Relaxed crystal structures

NaPd3H (Amm2), relaxed in r2SCAN:
{"group": "Amm2", "cell": {"a": 2.79, "b": 5.646, "c": 8.351}, "sites": [["Na", "2a", 0, 0, 0], ["Pd", "2a", 0, 0, 0.4867], ["Pd", "4e", 0.5, 0.2493, 0.747], ["H", "2a", 0, 0, 0.704]]}

PdAg3H (P4/mmm), relaxed in r2SCAN:
{"group": "P4/mmm", "cell": {"a": 2.839, "c": 8.596}, "sites": [["Pd", "1a", 0, 0, 0], ["H", "1c", 0.5, 0.5, 0], ["Ag", "2h", 0.5, 0.5, 0.2547], ["Ag", "1b", 0, 0, 0.5]]}

LiAl3H (P4/nmm), relaxed in r2SCAN:
{"group": "P4/nmm", "origin": 2, "cell": {"a": 2.785, "c": 17.434}, "sites": [["H", "2c", 0.25, 0.25, 0.0576], ["Li", "2c", 0.25, 0.25, 0.9399], ["Al", "2c", 0.25, 0.25, 0.2064], ["Al", "2c", 0.25, 0.25, 0.6747], ["Al", "2c", 0.25, 0.25, 0.442]]}

Cu3AuH (Pm-3m), relaxed in r2SCAN:
{"group": "Pm-3m", "cell": {"a": 3.796}, "sites": [["Au", "1a", 0, 0, 0], ["Cu", "3c", 0, 0.5, 0.5], ["H", "1b", 0.5, 0.5, 0.5]]}

MgCu3H (Pm-3m), relaxed in r2SCAN:
{"group": "Pm-3m", "cell": {"a": 3.798}, "sites": [["Mg", "1a", 0, 0, 0], ["Cu", "3c", 0, 0.5, 0.5], ["H", "1b", 0.5, 0.5, 0.5]]}

PdAg3H (P4/mmm), relaxed in r2SCAN:
{"group": "P4/mmm", "cell": {"a": 4.384, "c": 3.654}, "sites": [["Pd", "1a", 0, 0, 0], ["H", "1b", 0, 0, 0.5], ["Ag", "1c", 0.5, 0.5, 0], ["Ag", "2e", 0, 0.5, 0.5]]}

PdAu3H (P4/mmm), relaxed in PBEsol:
{"group": "P4/mmm", "cell": {"a": 2.855, "c": 8.348}, "sites": [["Pd", "1a", 0, 0, 0], ["H", "1c", 0.5, 0.5, 0], ["Au", "2h", 0.5, 0.5, 0.2521], ["Au", "1b", 0, 0, 0.5]]}

PdAu3H (P4/nmm), relaxed in r2SCAN:
{"group": "P4/nmm", "origin": 2, "cell": {"a": 2.889, "c": 16.855}, "sites": [["H", "2c", 0.25, 0.25, 0.0455], ["Pd", "2c", 0.25, 0.25, 0.936], ["Au", "2c", 0.25, 0.25, 0.189], ["Au", "2c", 0.25, 0.25, 0.6869], ["Au", "2c", 0.25, 0.25, 0.4378]]}

PdAu3H (P4/nmm), relaxed in r2SCAN:
{"group": "P4/nmm", "origin": 2, "cell": {"a": 3.036, "c": 15.474}, "sites": [["H", "2a", 0.75, 0.25, 0], ["Pd", "2c", 0.25, 0.25, 0.9314], ["Au", "2c", 0.25, 0.25, 0.1906], ["Au", "2c", 0.25, 0.25, 0.6863], ["Au", "2c", 0.25, 0.25, 0.438]]}

CuAu3H (P4/nmm), relaxed in r2SCAN:
{"group": "P4/nmm", "origin": 2, "cell": {"a": 2.911, "c": 16.059}, "sites": [["H", "2a", 0.75, 0.25, 0], ["Cu", "2c", 0.25, 0.25, 0.94], ["Au", "2c", 0.25, 0.25, 0.1749], ["Au", "2c", 0.25, 0.25, 0.6941], ["Au", "2c", 0.25, 0.25, 0.4353]]}

PtAu3H (R3m), relaxed in r2SCAN:
{"group": "R3m", "cell": {"a": 2.925, "c": 29.441}, "sites": [["Pt", "3a", 0, 0, 0], ["Au", "3a", 0, 0, 0.2535], ["Au", "3a", 0, 0, 0.5067], ["Au", "3a", 0, 0, 0.7595], ["H", "3a", 0, 0, 0.6885]]}

PtAu3H (P3m1), relaxed in r2SCAN:
{"group": "P3m1", "cell": {"a": 2.9, "c": 10.06}, "sites": [["Pt", "1a", 0, 0, 0], ["H", "1b", "1/3", "2/3", 0.0642], ["Au", "1a", 0, 0, 0.2843], ["Au", "1b", "1/3", "2/3", 0.5237], ["Au", "1c", "2/3", "1/3", 0.7616]]}

PdAu3H (R-3m), relaxed in r2SCAN:
{"group": "R-3m", "cell": {"a": 2.969, "c": 56.191}, "sites": [["Pd", "6c", 0, 0, 0.3109], ["H", "6c", 0, 0, 0.346], ["Au", "6c", 0, 0, 0.063], ["Au", "6c", 0, 0, 0.1874], ["Au", "6c", 0, 0, 0.4378]]}

PdAu3H (P3m1), relaxed in r2SCAN:
{"group": "P3m1", "cell": {"a": 2.9, "c": 9.971}, "sites": [["Pd", "1a", 0, 0, 0], ["H", "1b", "1/3", "2/3", 0.0563], ["Au", "1a", 0, 0, 0.2806], ["Au", "1b", "1/3", "2/3", 0.5227], ["Au", "1c", "2/3", "1/3", 0.7638]]}
